Relaxed structures from a DFT study of O in place of N at the 180° domain wall on (10-10) in wurtzite AlN

They can include metastable forms and reference structures, such as a clean host or a free molecule. Learned potentials proposed many of the starting structures, and made any amorphous part.

The defect with the wall at one place (Al216N215O, charge +1), relaxed in r2SCAN+rVV10:
432
Lattice="14.9181 0 0 0 12.4148 0 -0.0006 1.5534 24.2525" pbc="T T T"
N 2.708 2.242 0.936
Al 4.629 2.242 0.945
N 7.681 2.243 0.938
Al 9.601 2.243 0.947
N 12.655 2.242 0.938
Al 14.575 2.243 0.945
N 2.708 5.346 0.937
Al 4.629 5.346 0.945
N 7.681 5.346 0.938
Al 9.601 5.346 0.946
N 12.655 5.346 0.938
Al 14.575 5.346 0.945
Al 9.601 8.45 0.947
N 2.708 8.45 0.937
Al 4.629 8.45 0.945
N 7.681 8.45 0.938
N 12.655 8.45 0.938
Al 14.575 8.45 0.945
N 2.708 11.554 0.937
Al 4.629 11.554 0.945
N 7.681 11.554 0.938
Al 9.601 11.554 0.947
N 12.655 11.554 0.938
Al 14.575 11.554 0.945
N 0.239 0.691 1.812
Al 2.127 0.691 1.801
N 5.211 0.691 1.812
Al 7.099 0.691 1.802
N 10.185 0.691 1.813
Al 12.072 0.691 1.802
N 0.239 3.794 1.812
Al 2.127 3.794 1.801
N 5.211 3.794 1.812
Al 7.099 3.794 1.802
N 10.185 3.794 1.813
Al 12.072 3.795 1.802
N 0.239 6.898 1.812
Al 2.127 6.898 1.801
N 5.211 6.898 1.812
Al 7.099 6.898 1.802
N 10.185 6.898 1.813
Al 12.072 6.898 1.802
N 0.239 10.002 1.812
Al 2.127 10.002 1.802
N 5.211 10.002 1.812
Al 7.099 10.002 1.802
N 10.185 10.002 1.813
Al 12.072 10.002 1.802
N 2.718 0.691 3.601
Al 4.615 0.691 3.609
N 7.691 0.691 3.601
Al 9.587 0.691 3.608
N 12.664 0.691 3.601
Al 14.561 0.691 3.608
N 2.718 3.795 3.601
Al 4.615 3.795 3.608
N 7.691 3.795 3.601
Al 9.587 3.795 3.608
N 12.664 3.795 3.601
Al 14.561 3.795 3.608
N 2.718 6.898 3.601
Al 4.615 6.898 3.609
N 7.691 6.898 3.601
Al 9.587 6.898 3.609
N 12.664 6.898 3.601
Al 14.561 6.899 3.608
N 2.718 10.002 3.601
Al 4.615 10.002 3.609
N 7.691 10.002 3.601
Al 9.587 10.002 3.609
N 12.664 10.002 3.601
Al 14.561 10.002 3.609
N 0.232 2.243 4.498
Al 2.129 2.243 4.489
N 5.204 2.243 4.498
Al 7.101 2.243 4.489
N 10.177 2.243 4.498
Al 12.074 2.243 4.488
N 0.232 5.347 4.498
Al 2.129 5.347 4.489
N 5.204 5.346 4.498
Al 7.101 5.347 4.489
N 10.177 5.347 4.498
Al 12.074 5.347 4.489
N 0.232 8.45 4.499
Al 2.129 8.45 4.49
N 5.204 8.45 4.499
Al 7.101 8.45 4.489
N 10.177 8.45 4.498
Al 12.074 8.45 4.489
N 0.232 11.554 4.498
Al 2.129 11.554 4.489
N 5.204 11.554 4.498
Al 7.101 11.554 4.489
N 10.177 11.554 4.498
Al 12.074 11.554 4.489
N 2.725 2.243 6.287
Al 4.614 2.243 6.296
N 7.698 2.243 6.286
Al 9.585 2.243 6.295
N 12.671 2.243 6.286
Al 14.559 2.243 6.295
N 2.725 5.347 6.287
Al 4.613 5.347 6.297
N 7.698 5.347 6.287
Al 9.585 5.347 6.295
N 12.671 5.347 6.286
Al 14.559 5.347 6.296
N 2.725 8.45 6.288
Al 4.613 8.45 6.297
N 7.698 8.45 6.287
Al 9.585 8.45 6.296
N 12.671 8.45 6.286
Al 14.559 8.45 6.297
N 2.725 11.554 6.287
Al 4.613 11.554 6.297
N 7.698 11.554 6.287
Al 9.585 11.554 6.295
N 12.671 11.554 6.286
Al 14.559 11.554 6.296
Al 12.087 3.795 7.15
N 0.222 0.691 7.161
Al 2.143 0.691 7.152
N 5.194 0.691 7.162
Al 7.115 0.691 7.152
N 10.167 0.691 7.16
Al 12.087 0.691 7.15
N 0.222 3.795 7.161
Al 2.143 3.795 7.152
N 5.194 3.795 7.162
Al 7.115 3.795 7.152
N 10.167 3.795 7.16
N 0.222 6.898 7.164
Al 2.142 6.898 7.154
N 5.194 6.898 7.163
Al 7.114 6.899 7.153
N 10.168 6.898 7.16
Al 12.088 6.899 7.151
N 0.221 10.003 7.164
Al 2.142 10.002 7.154
N 5.194 10.002 7.163
Al 7.114 10.002 7.153
N 10.168 10.002 7.16
Al 12.088 10.002 7.151
Al 0.322 0.691 9.034
N 2.24 0.692 9.036
Al 5.296 0.691 9.037
N 7.215 0.691 9.034
Al 10.266 0.691 9.034
N 12.187 0.691 9.033
Al 0.322 3.795 9.034
N 2.24 3.795 9.036
Al 5.295 3.795 9.037
N 7.215 3.795 9.034
Al 10.266 3.796 9.034
N 12.187 3.795 9.033
Al 0.321 6.899 9.038
N 2.24 6.898 9.038
Al 5.294 6.899 9.038
N 7.214 6.899 9.034
Al 10.266 6.899 9.035
N 12.187 6.899 9.033
Al 0.321 10.002 9.038
N 2.24 10.003 9.038
Al 5.294 10.002 9.038
N 7.214 10.002 9.034
Al 10.266 10.002 9.035
N 12.187 10.002 9.034
Al 2.827 2.243 9.891
N 4.713 2.243 9.912
Al 7.796 2.243 9.893
N 9.685 2.243 9.907
Al 12.767 2.243 9.888
N 14.656 2.243 9.91
Al 2.824 5.346 9.896
N 4.711 5.346 9.911
Al 7.796 5.347 9.894
N 9.685 5.347 9.908
Al 12.767 5.347 9.891
N 14.656 5.344 9.912
Al 2.823 8.451 9.896
N 4.711 8.45 9.91
Al 7.796 8.451 9.894
N 9.684 8.45 9.908
Al 12.768 8.451 9.893
N 14.656 8.45 9.912
Al 2.824 11.555 9.895
N 4.711 11.555 9.911
Al 7.796 11.554 9.894
N 9.685 11.554 9.908
Al 12.767 11.554 9.891
N 14.656 11.557 9.913
Al 0.344 2.243 11.689
N 2.234 2.243 11.698
Al 5.316 2.243 11.7
N 7.211 2.243 11.698
Al 10.283 2.243 11.694
N 12.18 2.243 11.695
N 2.231 5.343 11.703
Al 5.314 5.348 11.7
N 7.209 5.346 11.698
N 12.181 5.347 11.697
Al 0.338 5.35 11.697
Al 10.283 5.35 11.696
Al 0.338 8.451 11.701
N 2.232 8.451 11.701
Al 5.312 8.451 11.7
N 7.207 8.451 11.697
Al 10.283 8.451 11.698
N 12.18 8.451 11.697
Al 0.338 11.551 11.697
N 2.231 11.559 11.703
Al 5.313 11.554 11.7
N 7.209 11.556 11.698
Al 10.283 11.551 11.696
N 12.181 11.555 11.697
Al 2.827 3.793 12.586
N 4.72 3.794 12.598
Al 7.799 3.796 12.587
N 9.701 3.796 12.592
Al 12.759 3.795 12.578
N 14.662 3.783 12.604
Al 2.822 6.899 12.59
N 4.719 6.898 12.594
Al 7.795 6.899 12.589
N 9.695 6.899 12.593
Al 12.765 6.9 12.588
N 14.665 6.895 12.597
Al 2.822 10.002 12.59
N 4.719 10.003 12.594
Al 7.795 10.002 12.589
N 9.695 10.002 12.592
Al 12.765 10.001 12.588
N 14.665 10.006 12.597
Al 2.827 13.109 12.585
N 4.72 13.107 12.598
Al 7.799 13.105 12.587
N 9.701 13.106 12.592
Al 12.759 13.106 12.578
N 14.662 13.118 12.604
Al 0.351 3.846 14.356
N 2.217 3.781 14.393
Al 5.324 3.797 14.384
N 7.219 3.794 14.385
Al 10.279 3.801 14.38
N 12.199 3.792 14.386
Al 0.336 6.904 14.385
N 2.231 6.895 14.387
Al 5.312 6.899 14.384
N 7.21 6.898 14.385
Al 10.281 6.902 14.383
N 12.182 6.898 14.384
Al 0.336 9.998 14.385
N 2.231 10.007 14.387
Al 5.312 10.002 14.384
N 7.21 10.004 14.385
Al 10.281 9.999 14.383
N 12.182 10.003 14.384
Al 0.351 13.056 14.356
N 2.217 13.12 14.393
Al 5.324 13.105 14.384
N 7.219 13.108 14.385
Al 10.279 13.1 14.38
N 12.199 13.11 14.386
Al 2.85 2.244 15.28
N 4.73 2.243 15.28
Al 7.807 2.244 15.28
N 9.716 2.244 15.28
Al 12.682 2.244 15.28
O 14.653 2.244 15.28
Al 2.829 5.35 15.284
N 4.721 5.343 15.278
Al 7.801 5.349 15.28
N 9.702 5.347 15.28
N 14.663 5.333 15.286
Al 12.761 5.356 15.285
Al 2.824 8.451 15.281
N 4.72 8.451 15.279
Al 7.796 8.451 15.28
N 9.696 8.451 15.28
Al 12.764 8.451 15.282
N 14.664 8.451 15.284
Al 12.761 11.545 15.285
Al 2.829 11.552 15.284
N 4.721 11.559 15.278
Al 7.801 11.553 15.28
N 9.702 11.555 15.28
N 14.663 11.569 15.286
Al 0.351 2.244 17.132
N 2.217 2.244 17.054
Al 5.324 2.244 17.074
N 7.219 2.244 17.07
Al 10.279 2.244 17.081
N 12.199 2.244 17.068
N 2.234 5.347 17.071
Al 5.314 5.347 17.073
N 7.212 5.346 17.07
N 12.181 5.348 17.072
Al 0.342 5.357 17.079
Al 10.28 5.351 17.076
Al 0.338 8.451 17.077
N 2.234 8.451 17.071
Al 5.311 8.451 17.073
N 7.208 8.451 17.071
Al 10.28 8.451 17.075
N 12.179 8.451 17.072
Al 0.342 11.546 17.079
N 2.234 11.555 17.071
Al 5.314 11.555 17.073
N 7.212 11.556 17.071
Al 10.28 11.551 17.076
N 12.181 11.554 17.072
Al 2.829 3.8 17.968
N 4.721 3.792 17.963
Al 7.801 3.797 17.97
N 9.702 3.795 17.968
Al 12.761 3.805 17.974
N 14.662 3.792 17.95
Al 2.827 6.902 17.97
N 4.722 6.897 17.965
Al 7.796 6.9 17.97
N 9.694 6.899 17.968
Al 12.765 6.903 17.972
N 14.664 6.898 17.967
Al 2.827 10.001 17.97
N 4.722 10.005 17.965
Al 7.795 10.002 17.97
N 9.694 10.003 17.968
Al 12.765 9.999 17.972
N 14.664 10.004 17.967
Al 2.829 13.102 17.968
N 4.721 13.111 17.963
Al 7.801 13.105 17.97
N 9.702 13.107 17.968
Al 12.761 13.097 17.974
N 14.662 13.11 17.95
Al 0.334 3.798 19.768
N 2.23 3.794 19.751
Al 5.309 3.795 19.763
N 7.208 3.795 19.757
Al 10.279 3.797 19.768
N 12.181 3.795 19.758
Al 0.335 6.901 19.765
N 2.232 6.899 19.757
Al 5.308 6.899 19.763
N 7.206 6.899 19.759
Al 10.278 6.9 19.766
N 12.178 6.899 19.759
Al 0.335 10.001 19.765
N 2.232 10.003 19.757
Al 5.308 10.003 19.763
N 7.206 10.003 19.759
Al 10.278 10.002 19.766
N 12.178 10.003 19.759
Al 0.334 13.105 19.768
N 2.23 13.109 19.751
Al 5.309 13.107 19.763
N 7.208 13.107 19.757
Al 10.279 13.106 19.768
N 12.181 13.107 19.758
N 14.664 2.244 20.648
N 14.663 5.346 20.65
N 14.663 11.556 20.65
Al 2.825 2.244 20.651
N 4.719 2.244 20.652
Al 7.798 2.244 20.653
N 9.694 2.244 20.655
Al 12.768 2.244 20.655
Al 2.825 5.348 20.651
N 4.719 5.346 20.652
Al 7.797 5.348 20.653
N 9.693 5.348 20.656
Al 12.767 5.35 20.655
Al 2.825 8.451 20.652
N 4.719 8.451 20.653
Al 7.796 8.451 20.653
N 9.692 8.451 20.656
Al 12.768 8.451 20.655
N 14.663 8.451 20.654
Al 2.825 11.555 20.651
N 4.719 11.557 20.652
Al 7.797 11.554 20.653
N 9.693 11.555 20.656
Al 12.767 11.553 20.655
N 2.224 2.244 22.439
N 7.197 2.244 22.442
N 12.17 2.244 22.443
N 2.224 5.347 22.44
N 7.197 5.347 22.443
N 12.17 5.348 22.443
N 2.224 8.451 22.442
N 7.197 8.451 22.444
N 12.169 8.451 22.444
N 2.224 11.556 22.44
N 7.197 11.555 22.443
N 12.17 11.555 22.443
Al 0.336 2.244 22.456
Al 5.309 2.244 22.456
Al 10.281 2.244 22.459
Al 0.336 5.348 22.456
Al 5.309 5.347 22.456
Al 10.281 5.348 22.459
Al 0.336 8.451 22.457
Al 5.309 8.451 22.456
Al 10.281 8.451 22.458
Al 0.336 11.555 22.456
Al 5.309 11.555 22.456
Al 10.281 11.555 22.459
Al 2.807 3.796 23.313
N 4.726 3.796 23.316
Al 7.78 3.796 23.314
N 9.7 3.796 23.318
Al 12.752 3.796 23.315
N 14.672 3.795 23.315
Al 2.807 6.899 23.313
N 4.726 6.899 23.316
Al 7.779 6.9 23.314
N 9.699 6.899 23.319
Al 12.752 6.9 23.315
N 14.672 6.899 23.316
Al 2.807 10.004 23.313
N 4.726 10.004 23.316
Al 7.779 10.003 23.315
N 9.699 10.003 23.319
Al 12.752 10.003 23.315
N 14.672 10.004 23.316
Al 2.807 13.107 23.313
N 4.727 13.107 23.317
Al 7.78 13.107 23.314
N 9.7 13.107 23.318
Al 12.752 13.107 23.315
N 14.672 13.107 23.315

The defect with the wall at one place (Al216N215O, charge +1), relaxed in r2SCAN+rVV10:
432
Lattice="14.9181 0 0 0 12.4148 0 -0.0006 1.5534 24.2525" pbc="T T T"
N 2.723 2.243 0.942
Al 4.644 2.243 0.944
N 7.696 2.243 0.943
Al 9.616 2.243 0.947
N 12.67 2.242 0.946
Al 14.589 2.243 0.947
N 2.723 5.346 0.942
Al 4.644 5.346 0.944
N 7.696 5.346 0.943
Al 9.616 5.346 0.947
N 12.67 5.347 0.946
Al 14.59 5.346 0.947
N 2.723 8.45 0.941
Al 4.644 8.449 0.943
N 7.695 8.45 0.943
Al 9.614 8.45 0.946
Al 14.588 8.45 0.943
N 12.67 8.45 0.944
N 2.723 11.554 0.941
Al 4.644 11.554 0.943
N 7.695 11.554 0.943
Al 9.614 11.554 0.946
N 12.67 11.553 0.944
Al 14.588 11.554 0.943
N 0.254 0.688 1.821
Al 2.143 0.691 1.8
N 5.225 0.691 1.816
Al 7.114 0.691 1.802
N 10.199 0.69 1.82
Al 12.086 0.69 1.804
N 0.254 3.794 1.821
Al 2.142 3.795 1.802
N 5.225 3.794 1.816
Al 7.114 3.795 1.803
N 10.199 3.795 1.819
Al 12.087 3.795 1.805
N 0.254 6.901 1.821
Al 2.143 6.898 1.8
N 5.225 6.898 1.816
Al 7.114 6.898 1.802
N 10.199 6.899 1.82
Al 12.086 6.899 1.804
N 0.254 10.002 1.819
Al 2.143 10.002 1.797
N 5.225 10.002 1.816
Al 7.114 10.002 1.801
N 10.197 10.002 1.82
Al 12.083 10.002 1.8
N 2.729 0.691 3.606
Al 4.627 0.694 3.604
N 7.701 0.69 3.606
Al 9.596 0.692 3.609
N 12.679 0.687 3.612
Al 14.572 0.694 3.605
N 2.73 3.795 3.606
Al 4.627 3.795 3.606
N 7.703 3.795 3.606
Al 9.598 3.795 3.609
N 12.678 3.795 3.609
Al 14.572 3.795 3.61
N 2.729 6.899 3.606
Al 4.627 6.895 3.604
N 7.701 6.9 3.606
Al 9.597 6.898 3.609
N 12.679 6.903 3.611
Al 14.572 6.895 3.605
N 2.729 10.002 3.603
Al 4.627 10.002 3.603
N 7.699 10.002 3.606
Al 9.594 10.002 3.609
N 12.676 10.002 3.607
Al 14.566 10.002 3.598
N 0.245 2.239 4.506
Al 2.145 2.244 4.496
N 5.215 2.243 4.501
Al 7.115 2.243 4.497
N 10.19 2.242 4.503
Al 12.088 2.243 4.498
Al 2.145 5.345 4.496
N 5.215 5.346 4.501
Al 7.115 5.346 4.497
N 10.19 5.348 4.503
Al 12.087 5.346 4.498
N 0.245 5.35 4.506
N 5.208 8.45 4.501
Al 7.111 8.45 4.495
N 0.248 8.463 4.513
Al 2.151 8.45 4.486
N 10.189 8.451 4.507
Al 12.083 8.453 4.494
N 0.248 11.542 4.513
Al 2.151 11.554 4.486
N 5.208 11.554 4.501
Al 7.111 11.555 4.495
N 10.19 11.553 4.507
Al 12.083 11.552 4.494
N 2.728 2.242 6.293
Al 4.628 2.246 6.291
N 7.7 2.242 6.293
Al 9.598 2.243 6.292
N 12.679 2.239 6.296
Al 14.573 2.248 6.293
N 2.728 5.347 6.293
Al 4.628 5.344 6.291
N 7.7 5.348 6.293
Al 9.598 5.346 6.292
Al 14.573 5.341 6.294
N 12.679 5.351 6.296
Al 4.631 8.444 6.289
Al 9.585 8.449 6.292
Al 14.559 8.4 6.264
N 2.71 8.454 6.295
N 7.69 8.452 6.293
N 12.692 8.464 6.302
N 12.692 11.54 6.302
N 2.71 11.551 6.294
Al 4.63 11.56 6.289
N 7.69 11.553 6.293
Al 9.586 11.555 6.292
Al 14.559 11.605 6.264
N 0.247 0.676 7.194
Al 2.149 0.701 7.194
N 5.207 0.691 7.188
Al 7.109 0.693 7.189
N 10.189 0.687 7.187
Al 12.081 0.694 7.192
N 0.246 3.795 7.192
Al 2.145 3.795 7.19
N 5.214 3.795 7.189
Al 7.113 3.795 7.189
N 10.189 3.795 7.188
Al 12.085 3.795 7.19
N 0.247 6.913 7.194
Al 2.149 6.889 7.194
N 5.207 6.899 7.188
Al 7.109 6.897 7.189
N 10.189 6.903 7.187
Al 12.081 6.896 7.192
O 0.257 10.003 7.189
Al 2.227 10.002 7.188
N 5.194 10.002 7.189
Al 7.102 10.002 7.188
N 10.179 10.002 7.189
Al 12.06 10.002 7.188
N 2.729 0.692 8.98
Al 4.629 0.695 8.984
N 7.698 0.69 8.979
Al 9.596 0.691 8.981
N 12.676 0.691 8.979
Al 14.567 0.701 8.988
N 2.731 3.795 8.98
Al 4.63 3.795 8.983
N 7.701 3.795 8.98
Al 9.598 3.795 8.981
N 12.676 3.795 8.98
Al 14.572 3.795 8.986
N 2.729 6.898 8.981
Al 4.629 6.895 8.984
N 7.698 6.9 8.979
Al 9.596 6.899 8.981
N 12.675 6.899 8.979
Al 14.568 6.889 8.988
N 2.71 10.002 8.976
Al 4.631 10.002 8.989
N 7.69 10.002 8.978
Al 9.586 10.002 8.983
N 12.692 10.002 8.963
Al 14.558 10.002 9.041
N 0.245 2.242 9.876
Al 2.144 2.247 9.881
N 5.215 2.243 9.877
Al 7.114 2.244 9.878
N 10.187 2.241 9.874
Al 12.083 2.245 9.879
N 0.245 5.348 9.876
Al 2.144 5.343 9.881
N 5.215 5.347 9.877
Al 7.114 5.346 9.878
N 10.187 5.348 9.874
Al 12.083 5.345 9.879
Al 2.149 8.441 9.883
Al 7.109 8.449 9.879
Al 12.081 8.446 9.876
N 0.247 8.454 9.859
N 5.208 8.451 9.877
N 10.189 8.454 9.872
N 0.247 11.551 9.859
Al 2.149 11.564 9.883
N 5.208 11.554 9.877
Al 7.109 11.556 9.879
N 10.189 11.55 9.872
Al 12.081 11.559 9.876
N 2.732 2.243 11.668
Al 4.631 2.244 11.674
N 7.703 2.243 11.667
Al 9.601 2.243 11.672
N 12.677 2.243 11.665
Al 14.575 2.245 11.674
N 2.732 5.347 11.668
Al 4.632 5.346 11.674
N 7.703 5.347 11.667
Al 9.601 5.347 11.672
N 12.677 5.347 11.666
Al 14.575 5.345 11.674
Al 4.63 8.45 11.677
Al 14.575 8.448 11.676
N 2.729 8.451 11.666
N 7.701 8.451 11.666
Al 9.6 8.451 11.672
N 12.679 8.452 11.66
N 2.729 11.554 11.666
Al 4.63 11.555 11.677
N 7.701 11.554 11.666
Al 9.6 11.554 11.672
N 12.679 11.553 11.659
Al 14.575 11.557 11.676
N 0.246 3.795 12.563
Al 2.142 3.795 12.563
N 5.218 3.795 12.565
Al 7.113 3.795 12.562
N 10.19 3.795 12.562
Al 12.084 3.795 12.561
N 0.246 6.9 12.559
Al 2.142 6.897 12.563
N 5.216 6.899 12.564
Al 7.112 6.898 12.562
N 10.19 6.9 12.561
Al 12.084 6.899 12.559
N 0.245 10.003 12.557
Al 2.141 10.003 12.564
N 5.215 10.003 12.564
Al 7.112 10.003 12.562
N 10.19 10.003 12.561
Al 12.084 10.003 12.56
N 0.246 13.105 12.559
Al 2.142 13.108 12.563
N 5.216 13.106 12.564
Al 7.112 13.107 12.562
N 10.19 13.105 12.561
Al 12.084 13.106 12.559
N 12.685 6.9 14.349
N 12.685 10.003 14.348
N 12.685 13.105 14.349
N 2.74 3.795 14.353
Al 4.628 3.795 14.367
N 7.712 3.795 14.352
Al 9.6 3.795 14.365
N 12.685 3.795 14.351
Al 14.573 3.795 14.366
N 2.739 6.899 14.352
Al 4.628 6.899 14.368
N 7.712 6.899 14.352
Al 9.6 6.899 14.365
Al 14.573 6.899 14.365
N 2.739 10.003 14.351
Al 4.628 10.003 14.368
N 7.712 10.003 14.351
Al 9.6 10.003 14.365
Al 14.573 10.003 14.365
N 2.739 13.106 14.352
Al 4.628 13.107 14.368
N 7.712 13.106 14.352
Al 9.6 13.106 14.365
Al 14.573 13.106 14.365
N 0.237 2.243 15.225
Al 2.157 2.244 15.224
N 5.21 2.243 15.227
Al 7.13 2.244 15.223
N 10.183 2.243 15.225
Al 12.102 2.243 15.222
N 0.237 5.348 15.225
Al 2.157 5.347 15.224
N 5.21 5.347 15.227
Al 7.13 5.347 15.223
N 10.183 5.348 15.225
Al 12.102 5.347 15.222
N 0.237 8.451 15.224
Al 2.157 8.451 15.224
N 5.209 8.451 15.227
Al 7.129 8.451 15.223
N 10.183 8.451 15.225
Al 12.102 8.451 15.222
N 0.237 11.554 15.224
Al 2.157 11.555 15.224
N 5.209 11.555 15.227
Al 7.129 11.555 15.223
N 10.183 11.554 15.225
Al 12.102 11.554 15.222
Al 0.335 2.244 17.107
N 2.255 2.244 17.099
Al 5.309 2.244 17.108
N 7.229 2.244 17.099
Al 10.281 2.244 17.106
N 12.201 2.244 17.098
Al 0.335 5.348 17.107
N 2.255 5.348 17.099
Al 5.309 5.347 17.108
N 7.229 5.347 17.099
Al 10.281 5.348 17.106
N 12.201 5.348 17.098
Al 0.335 8.451 17.106
N 2.255 8.451 17.099
Al 5.308 8.451 17.108
N 7.229 8.451 17.099
Al 10.281 8.451 17.106
N 12.201 8.451 17.098
Al 0.335 11.555 17.106
N 2.255 11.555 17.099
Al 5.308 11.555 17.108
N 7.229 11.555 17.099
Al 10.281 11.555 17.106
N 12.201 11.555 17.098
Al 2.837 3.796 17.963
N 4.725 3.796 17.974
Al 7.811 3.796 17.963
N 9.698 3.796 17.973
Al 12.782 3.796 17.962
N 14.67 3.796 17.973
Al 2.837 6.899 17.963
N 4.725 6.899 17.974
Al 7.81 6.899 17.963
N 9.698 6.899 17.974
Al 12.782 6.899 17.963
N 14.67 6.899 17.973
Al 2.837 10.003 17.963
N 4.725 10.003 17.974
Al 7.81 10.003 17.963
N 9.698 10.003 17.973
Al 12.782 10.003 17.963
N 14.67 10.003 17.973
Al 2.837 13.107 17.963
N 4.725 13.107 17.974
Al 7.81 13.107 17.963
N 9.698 13.107 17.973
Al 12.782 13.107 17.963
N 14.67 13.106 17.973
Al 0.349 3.796 19.77
N 2.245 3.796 19.762
Al 5.322 3.796 19.77
N 7.219 3.796 19.762
Al 10.295 3.796 19.77
N 12.191 3.796 19.762
Al 0.349 6.899 19.77
N 2.245 6.899 19.762
Al 5.322 6.899 19.77
N 7.219 6.899 19.762
Al 10.295 6.899 19.77
N 12.191 6.899 19.762
Al 0.349 10.003 19.769
N 2.245 10.003 19.762
Al 5.322 10.003 19.77
N 7.219 10.003 19.762
Al 10.295 10.003 19.77
N 12.191 10.003 19.762
Al 0.349 13.107 19.769
N 2.245 13.107 19.762
Al 5.322 13.107 19.77
N 7.219 13.107 19.762
Al 10.295 13.107 19.77
N 12.191 13.107 19.762
Al 2.836 2.244 20.65
Al 2.836 8.451 20.65
Al 2.836 11.555 20.65
N 4.732 2.244 20.659
Al 7.809 2.244 20.651
N 9.705 2.244 20.66
Al 12.781 2.244 20.651
N 14.677 2.244 20.659
Al 2.835 5.348 20.65
N 4.732 5.348 20.659
Al 7.809 5.348 20.651
N 9.705 5.348 20.66
Al 12.781 5.348 20.651
N 14.677 5.348 20.66
N 4.732 8.451 20.659
Al 7.809 8.451 20.651
N 9.705 8.451 20.66
Al 12.781 8.451 20.651
N 14.677 8.451 20.66
N 4.732 11.555 20.659
Al 7.809 11.555 20.65
N 9.705 11.555 20.66
Al 12.781 11.555 20.65
N 14.677 11.555 20.659
N 2.238 2.244 22.447
N 7.212 2.244 22.448
N 12.184 2.244 22.449
N 2.238 5.348 22.448
N 7.212 5.348 22.448
N 12.185 5.348 22.45
N 2.238 8.451 22.447
N 7.212 8.451 22.448
N 12.184 8.451 22.449
N 2.238 11.555 22.447
N 7.212 11.555 22.448
N 12.184 11.555 22.448
Al 0.351 2.244 22.457
Al 5.324 2.244 22.456
Al 10.296 2.244 22.458
Al 0.351 5.348 22.458
Al 5.324 5.348 22.457
Al 10.297 5.348 22.458
Al 0.351 8.451 22.457
Al 5.324 8.451 22.457
Al 10.296 8.451 22.458
Al 0.351 11.555 22.456
Al 5.324 11.555 22.456
Al 10.296 11.555 22.458
Al 2.822 3.796 23.312
N 4.742 3.796 23.322
Al 7.795 3.796 23.314
N 9.716 3.796 23.324
Al 12.767 3.796 23.316
N 14.688 3.795 23.325
Al 2.822 6.899 23.312
N 4.742 6.899 23.322
Al 7.795 6.899 23.314
N 9.715 6.9 23.324
Al 12.767 6.9 23.316
N 14.688 6.9 23.325
Al 2.822 10.003 23.311
N 4.742 10.003 23.321
Al 7.795 10.003 23.313
N 9.715 10.003 23.324
Al 12.766 10.003 23.313
N 14.687 10.004 23.323
Al 2.822 13.107 23.311
N 4.742 13.107 23.321
Al 7.795 13.107 23.313
N 9.715 13.107 23.324
Al 12.766 13.107 23.313
N 14.687 13.107 23.323
